Relaxed structures from a DFT study of the aqueous equilibrium [Ru(H2O)6]³⁺ + C6H12NO4⁻ ⇌ [Ru(C6H12NO4)(H2O)2]²⁺ + 4 H2O; ligand, in any protonation state: bicinate

They can include metastable forms and fragments. Learned potentials proposed many of the starting structures.

A dissolved species (6 C, 18 H, 1 N, 7 O and 1 Ru atoms, charge +2, doublet), relaxed in B3LYP-D4 in a continuum of water:
33
pbc="F F F"
Ru 1.082 0.57 0.253
N -0.704 -0.033 -0.726
C -1.428 1.261 -1.038
C -1.28 2.255 0.084
O 0.158 2.375 0.281
C -1.678 -0.935 -0.02
C -1.223 -2.322 0.39
O -0.24 -2.277 1.441
C -0.226 -0.623 -2.006
C 0.99 0.133 -2.524
O 1.701 0.76 -1.611
O 1.308 0.119 -3.705
H -2.488 1.051 -1.236
H -0.99 1.687 -1.95
H -1.739 1.922 1.025
H -1.678 3.237 -0.203
H -2.534 -1.074 -0.699
H -2.036 -0.39 0.864
H -2.12 -2.843 0.757
H -0.823 -2.896 -0.46
H -1.026 -0.634 -2.76
H 0.098 -1.658 -1.831
O 0.432 0.286 2.223
O 1.907 -1.309 0.318
O 2.939 1.282 1.042
H 1.259 -1.92 0.775
H 1.107 0.409 2.913
H 2.872 1.731 1.902
H -0.236 -3.122 1.918
H 0.063 -0.62 2.341
H 3.392 1.911 0.454
H 2.746 -1.348 0.811
H 0.396 3.014 0.979

A dissolved species (6 C, 22 H, 1 N, 9 O and 1 Ru atoms, charge +2, doublet), relaxed in B3LYP-D4 in a continuum of water:
39
pbc="F F F"
Ru -0.407 0.343 2.404
N 0.425 -0.189 -1.925
C 1.059 -1.471 -2.389
C 1.67 -2.226 -1.219
O 0.698 -2.491 -0.206
C -0.627 0.344 -2.862
C -1.696 1.108 -2.096
O -2.381 0.271 -1.161
C 1.43 0.843 -1.485
C 1.303 1.085 0.014
O 0.173 0.705 0.477
O 2.226 1.602 0.659
H 1.814 -1.233 -3.15
H 0.262 -2.071 -2.846
H 2.106 -3.161 -1.6
H 2.47 -1.65 -0.733
H -0.138 0.98 -3.611
H -1.077 -0.52 -3.368
H -1.265 1.937 -1.519
H -2.403 1.531 -2.827
H 1.232 1.787 -2.011
H 2.442 0.512 -1.742
O 0.542 -1.481 2.232
O 1.392 1.103 3.192
O -1.292 2.22 2.431
O -1.11 -0.096 4.157
O -2.131 -0.445 1.483
H -2.199 -0.147 0.537
H -0.429 -0.016 4.844
H -1.116 2.761 3.22
H 0.599 -1.85 1.301
H 1.283 1.852 3.801
H -2.927 -0.373 -1.637
H 0.055 -3.152 -0.507
H -0.095 -0.43 -1.057
H -2.96 -0.173 1.911
H 1.88 1.447 2.397
H 1.448 -1.478 2.585
H -2.258 2.219 2.308

A dissolved species (6 C, 16 H, 1 N, 6 O and 1 Ru atoms, charge +2, doublet), relaxed in B3LYP-D4 in a continuum of water:
30
pbc="F F F"
Ru -0.937 0.352 0.477
N 0.743 -0.471 -0.403
C 1.191 0.52 -1.435
C -0.013 0.988 -2.233
O -1.083 1.353 -1.295
C 1.729 -0.645 0.713
C 1.034 -1.293 1.897
O -0.225 -0.581 2.148
C 0.376 -1.788 -1.028
C -1.093 -2.137 -0.865
O -1.826 -1.264 -0.217
O -1.554 -3.175 -1.32
H 1.941 0.064 -2.099
H 1.653 1.364 -0.908
H -0.429 0.199 -2.874
H 0.23 1.866 -2.842
H 2.097 0.352 0.985
H 2.578 -1.261 0.379
H 0.757 -2.339 1.707
H 1.652 -1.236 2.8
H 0.974 -2.595 -0.587
H 0.609 -1.771 -2.101
O -2.755 1.037 1.389
O -0.07 2.099 1.297
H -3.553 0.846 0.865
H -0.624 2.898 1.26
H -0.188 -0.046 2.962
H -2.802 1.985 1.601
H -1.22 2.317 -1.25
H 0.81 2.362 0.975

A dissolved species (6 C, 20 H, 1 N, 8 O and 1 Ru atoms, charge +2, doublet), relaxed in B3LYP-D4 in a continuum of water:
36
pbc="F F F"
Ru 0.258 -0.17 -1.407
N 0.402 0.8 0.523
C -0.884 1.475 0.937
C -2.041 0.635 1.447
O -2.567 -0.25 0.444
C 1.003 0.041 1.692
C 0.542 -1.369 2.023
O 1.106 -2.327 1.102
C 1.373 1.917 0.226
C 1.349 2.402 -1.21
O 1.038 1.493 -2.105
O 1.689 3.537 -1.517
H -0.632 2.16 1.763
H -1.213 2.096 0.094
H -2.822 1.353 1.739
H -1.768 0.06 2.343
H 2.085 -0.007 1.523
H 0.844 0.667 2.584
H 0.915 -1.585 3.033
H -0.548 -1.485 2.028
H 2.394 1.537 0.371
H 1.225 2.754 0.921
O -0.763 -1.922 -0.761
O 2.055 -1.068 -1.038
O 0.307 -1.02 -3.355
O -1.606 0.578 -1.836
H -2.274 0.343 -1.135
H 2.411 -1.582 -1.784
H -1.516 -1.607 -0.204
H -0.422 -1.636 -3.545
H 1.339 -3.145 1.568
H -3.458 -0.538 0.696
H 2.017 -1.665 -0.244
H -1.96 0.307 -2.702
H -0.173 -2.416 -0.14
H 0.293 -0.363 -4.072

A dissolved species with 12 outer waters (6 C, 42 H, 1 N, 19 O and 1 Ru atoms, charge +2, doublet), relaxed in B3LYP-D4 in a continuum of water:
69
pbc="F F F"
Ru -0.466 -0.357 -0.002
N -2.413 -1.13 -0.385
C -3.202 0.071 -0.866
C -2.809 1.32 -0.114
O -1.378 1.438 -0.276
C -3.198 -1.773 0.72
C -2.623 -3.003 1.395
O -1.459 -2.707 2.173
C -2.207 -2.05 -1.538
C -1.149 -1.489 -2.48
O -0.28 -0.68 -1.943
O -1.095 -1.801 -3.67
H -4.278 -0.131 -0.764
H -2.986 0.219 -1.932
H -3.049 1.264 0.958
H -3.294 2.203 -0.553
H -4.172 -2.066 0.294
H -3.383 -0.996 1.473
H -3.417 -3.386 2.055
H -2.391 -3.796 0.665
H -3.15 -2.233 -2.075
H -1.826 -3.013 -1.172
O -0.753 -0.081 2.023
O 0.376 -2.181 0.383
O 1.473 0.513 -0.023
H -0.168 -2.607 1.101
H -0.135 0.492 2.558
H 2.035 0.456 0.793
H -1.329 -3.412 2.859
H -0.982 -0.919 2.482
H 1.482 1.468 -0.313
H 1.346 -2.178 0.689
H -0.966 2.214 0.26
O 4.116 -2.328 -1.267
H 5.073 -2.178 -1.27
H 3.732 -1.567 -1.767
O -0.191 2.244 -2.97
H 0.204 1.524 -3.509
H -0.736 1.785 -2.308
O 1.604 2.991 -1.033
H 1.011 2.81 -1.805
H 2.523 2.927 -1.39
O 2.899 -0.126 -2.366
H 2.338 0.011 -1.571
H 2.273 -0.121 -3.126
O -1.156 -4.641 4.016
H -0.282 -5.063 3.975
H -1.226 -4.312 4.927
O 2.846 -2.243 1.161
H 3.377 -2.24 0.326
H 3.003 -1.377 1.589
O 4.028 2.398 -2.202
H 4.81 2.358 -1.63
H 3.735 1.46 -2.306
O 0.783 1.76 3.121
H 0.484 2.429 2.454
H 0.568 2.122 3.994
O 0.986 0.08 -4.422
H 1.2 0.11 -5.367
H 0.314 -0.629 -4.318
O -1.383 5.647 1.427
H -2.129 5.795 0.824
H -1.77 5.712 2.315
O 2.943 0.376 2.23
H 2.282 0.919 2.723
H 3.754 0.906 2.196
O -0.148 3.26 1.03
H -0.599 4.132 1.161
H 0.581 3.402 0.383

A dissolved species with 12 outer waters (6 C, 40 H, 1 N, 18 O and 1 Ru atoms, charge +2, doublet), relaxed in B3LYP-D4 in a continuum of water:
66
pbc="F F F"
Ru 0.27 -0.366 -0.121
N 1.904 -1.382 -0.875
C 2.416 -0.522 -1.989
C 1.245 -0.064 -2.851
O 0.17 0.377 -1.987
C 2.845 -1.503 0.285
C 2.072 -1.948 1.521
O 0.882 -1.135 1.626
C 1.466 -2.724 -1.379
C -0.024 -2.962 -1.232
O -0.71 -2.033 -0.628
O -0.544 -3.994 -1.656
H 3.147 -1.077 -2.596
H 2.918 0.338 -1.533
H 0.858 -0.881 -3.479
H 1.551 0.768 -3.497
H 3.284 -0.513 0.451
H 3.649 -2.218 0.053
H 1.768 -3.005 1.457
H 2.685 -1.807 2.421
H 1.986 -3.523 -0.832
H 1.734 -2.839 -2.437
O -1.499 0.61 0.63
O 1.303 1.372 0.424
H -2.179 0.75 -0.086
H 0.693 2.024 0.868
H 0.532 -0.893 2.583
H -1.948 0.115 1.368
H -0.272 1.295 -2.213
H 1.739 1.895 -0.316
O 2.24 3.001 -1.418
H 1.535 3.664 -1.232
H 3.072 3.431 -1.169
O 0.686 2.1 3.982
H 0.802 2.571 4.821
H 1.596 1.924 3.629
O -3.021 -1.01 -3.104
H -3.637 -0.934 -3.848
H -3.14 -1.933 -2.763
O 2.963 1.343 2.699
H 2.511 1.281 1.829
H 3.659 2.006 2.574
O -0.033 4.36 -0.688
H -0.282 5.297 -0.698
H -0.206 4.033 0.224
O -0.102 -0.521 3.836
H 0.102 0.435 3.982
H -1.054 -0.562 3.578
O -3.16 1.052 -1.398
H -4.081 1.297 -1.225
H -3.186 0.266 -2.012
O -1.07 2.505 -2.433
H -0.77 3.214 -1.815
H -1.932 2.181 -2.083
O -2.564 -0.756 2.672
H -2.649 -1.651 2.244
H -3.443 -0.521 3.006
O -2.47 -3.053 1.294
H -1.928 -2.719 0.547
H -3.295 -3.363 0.892
O -0.49 2.963 1.649
H -0.165 2.784 2.563
H -1.092 2.22 1.424
O -3.243 -3.591 -2.208
H -3.774 -3.666 -1.401
H -2.321 -3.801 -1.928
